Relaxed surfaces of TlAcO3 (P21/m)

Miller indices refer to the conventional cell with roughly a = 6.0 Å, b = 4.1 Å, c = 8.2 Å, beta = 103.2°. A slab's termination, or an adsorbate's site, needn't be the most stable one. Unless it was free, the lattice is the bulk crystal's, which may come from another functional.

A (110) slab (8 Ac, 24 O and 8 Tl atoms), relaxed in r2SCAN:
40
Lattice="7.2608 0 0 -1.5557 7.9884 0 0 0 27.907" pbc="T T F"
O 1.003 3.321 7.862
Tl 1.945 1.571 8.477
O 4.591 5.476 8.592
O 0.81 7.533 8.598
Ac 5.868 3.276 8.904
Ac 2.199 5.19 9.061
Tl -1.257 6.854 9.385
O -0.097 1.008 9.52
O 3.39 2.886 9.58
O -0.091 5.026 9.922
O 5.851 2.957 11.273
O 2.335 5.124 11.579
O 5.752 6.993 11.742
Tl 6.967 1.138 11.808
Ac 3.519 2.78 12.144
Ac -0.152 4.783 12.398
Tl 3.692 6.405 12.725
O 4.952 0.539 12.829
O 1.037 2.441 12.906
O 4.758 4.621 13.276
O 3.508 2.452 14.631
O -0.032 4.632 15.001
O 3.314 6.534 15.078
Tl 4.574 0.668 15.182
Ac 1.157 2.291 15.509
Ac 4.747 4.293 15.763
Tl 1.299 5.936 16.099
O 2.514 0.081 16.165
O 5.931 1.949 16.327
O 2.415 4.116 16.634
O 1.097 2.047 17.984
O 4.876 4.187 18.327
O 1.102 6.065 18.387
Tl 2.262 0.219 18.522
Ac 6.067 1.883 18.846
Ac 2.398 3.797 19.003
O 3.675 1.597 19.315
O -1.36 7.529 19.309
Tl -0.939 5.502 19.43
O 0.003 3.753 20.045

A (101) slab (6 Ac, 18 O and 6 Tl atoms), relaxed in r2SCAN:
30
Lattice="4.1306 0 0 0 11.1572 0 0 0 27.0581" pbc="T T F"
O 3.098 9.833 7.715
Tl 3.098 7.977 8.46
O 1.033 2.07 8.63
Ac 1.033 10.918 8.92
O 3.098 6.099 9.234
Ac 3.098 3.113 9.561
O 1.033 8.309 9.616
O 3.098 0.406 10.222
Tl 1.033 6.363 10.49
O 1.033 4.271 10.611
O 3.098 2.805 12.021
Tl 3.098 0.668 12.383
O 1.033 6.441 12.684
Ac 1.033 3.811 13.08
O 1.033 1.087 13.416
O 3.098 10.071 13.642
Ac 3.098 7.346 13.978
O 3.098 4.716 14.374
Tl 1.033 10.49 14.675
O 1.033 8.353 15.038
O 3.098 6.886 16.447
Tl 3.098 4.794 16.568
O 1.033 10.751 16.836
O 3.098 2.849 17.442
Ac 1.033 8.045 17.497
O 1.033 5.058 17.824
Ac 3.098 0.24 18.138
O 3.098 9.087 18.428
Tl 1.033 3.18 18.598
O 1.033 1.324 19.343

A (10-2) slab (6 Ac, 18 O and 6 Tl atoms), relaxed in r2SCAN:
30
Lattice="4.1306 0 0 0 12.7938 0 0 0 25.371" pbc="T T F"
O 3.098 2.984 8.127
O 1.033 0.064 8.218
O 3.098 9.166 8.239
Tl 1.033 2.096 8.473
Ac 3.098 11.448 8.894
Ac 1.033 8.105 9.083
Tl 3.098 4.438 9.757
O 3.098 6.575 9.828
O 1.033 10.436 9.779
O 1.033 3.446 10.143
O 3.098 11.516 11.595
O 1.033 8.267 11.705
Tl 1.033 10.411 11.938
O 3.098 4.448 11.972
Ac 3.098 6.83 12.515
Ac 1.033 3.404 12.856
O 1.033 5.786 13.399
Tl 3.098 12.617 13.433
O 3.098 1.967 13.666
O 1.033 11.512 13.776
O 3.098 6.788 15.228
O 1.033 3.659 15.543
Tl 1.033 5.796 15.614
O 3.098 12.592 15.592
Ac 3.098 2.129 16.288
Ac 1.033 11.58 16.477
Tl 3.098 8.138 16.898
O 1.033 1.068 17.132
O 1.033 7.25 17.244
O 3.098 10.17 17.152

A (001) slab (4 Ac, 12 O and 4 Tl atoms), relaxed in r2SCAN:
20
Lattice="4.1306 0 0 0 5.9713 0 0 0 29.9775" pbc="T T F"
O 3.098 1.538 8.045
Tl 1.033 2.196 8.387
O 1.033 3.868 9.762
Ac 3.098 5.453 10.044
O 1.033 0.829 10.094
O 3.098 1.011 12.018
Ac 1.033 2.4 12.019
O 3.098 4.004 12.262
Tl 3.098 5.632 13.704
O 1.033 0.712 14.16
O 3.098 5.259 15.817
Tl 1.033 0.339 16.274
O 1.033 1.967 17.715
Ac 3.098 3.571 17.959
O 1.033 4.96 17.959
Ac 1.033 0.518 19.934
O 3.098 5.143 19.883
O 3.098 2.104 20.216
Tl 3.098 3.775 21.591
O 1.033 4.433 21.932
